Relaxed crystal structures

BeAl2SnAs4 (I-4), relaxed in r2SCAN:
{"group": "I-4", "cell": {"a": 5.66, "c": 11.292}, "sites": [["Al", "2a", 0, 0, 0], ["Sn", "2b", 0, 0, 0.5], ["Al", "2c", 0, 0.5, 0.25], ["Be", "2d", 0, 0.5, 0.75], ["As", "8g", 0.2517, 0.2245, 0.1367]]}

MgAl2SnAs4 (I-4), relaxed in r2SCAN:
{"group": "I-4", "cell": {"a": 5.861, "c": 11.667}, "sites": [["Al", "2a", 0, 0, 0], ["Sn", "2b", 0, 0, 0.5], ["Al", "2c", 0, 0.5, 0.25], ["Mg", "2d", 0, 0.5, 0.75], ["As", "8g", 0.2289, 0.2478, 0.1273]]}
